Relaxed point defects in Sr3Pd4H12 (Im-3m)

Each is one defect in a periodic cell, named by the atoms that it adds and removes. Nearby atoms may have rearranged, and its site needn't be the most stable one. Unless it was free, the lattice is the bulk crystal's, which may come from another functional.

One interstitial H atom (H49Pd16Sr12), relaxed in r2SCAN with the lattice free:
77
Lattice="-7.6324 -7.444 0.0097 -0.0002 7.4344 7.4344 0 7.4537 -7.4538" pbc="T T T"
H -7.631 1.87 -5.572
Pd -5.738 1.856 -5.585
Pd -1.904 5.575 -5.58
H -1.911 7.438 -5.556
H -5.718 -0.006 -5.546
H -1.993 5.576 -3.756
Sr -7.631 -3.717 -3.705
Sr -7.631 -0.033 -3.689
H -5.747 1.822 -3.724
Sr -7.631 3.706 -3.735
H -1.882 9.266 -3.734
H -7.112 -1.88 -1.867
Pd -5.462 -1.904 -1.892
H -5.601 -0.018 -1.902
H -7.631 1.835 -1.884
Pd -5.718 1.829 -1.868
Pd -1.904 1.862 -1.866
H -1.993 3.685 -1.865
Pd -2.167 5.541 -1.9
H -7.631 5.569 -1.872
Pd -5.784 5.568 -1.873
H -3.967 5.573 -1.868
H -0.517 5.57 -1.872
H -2.029 7.426 -1.912
H -3.82 9.274 -1.851
Pd -1.912 9.273 -1.877
H -1.846 11.13 -1.853
H -3.809 1.83 -1.841
H -5.783 3.685 -1.843
H -5.718 -5.559 0.007
Sr -7.631 -3.702 -0.021
H -5.601 -1.915 -0.005
Sr -3.763 -0.009 0.003
H -5.709 1.839 -0.008
H -1.911 1.885 -0.003
Sr -7.631 3.684 -0.002
Sr -3.855 3.687 0.024
H -5.76 5.547 0.014
H -2.029 5.53 -0.015
Sr -3.867 7.435 -0.006
H -1.921 9.283 -0.018
Sr -3.774 11.132 0.015
H -1.869 12.991 0.004
H -5.747 -3.737 1.834
H -7.631 -1.897 1.847
Pd -5.718 -1.88 1.842
H -3.809 -1.854 1.842
H -3.809 1.825 1.838
H -5.755 3.702 1.847
H -1.882 3.708 1.824
H -3.82 5.591 1.832
Pd -1.912 5.564 1.832
H -1.921 7.424 1.842
H -3.82 9.27 1.828
Pd -1.896 9.285 1.844
H -1.874 11.146 1.837
H -5.709 -0.02 1.852
Pd -5.733 1.841 1.854
Pd -1.891 1.847 1.859
H -7.631 1.867 1.88
H -7.631 5.541 1.894
Pd -5.725 5.565 1.864
H -5.783 -1.856 3.698
Sr -7.631 -0.014 3.697
Sr -3.855 0.012 3.7
H -5.755 1.834 3.715
H -5.635 5.566 3.687
H -1.846 5.588 3.688
Sr -3.774 7.456 3.69
H -1.874 9.279 3.705
H -5.76 0.001 5.56
H -7.631 1.881 5.553
Pd -5.725 1.852 5.578
H -5.635 3.675 5.579
H -3.662 5.564 5.577
Pd -1.845 5.559 5.571
H -1.869 7.445 5.55
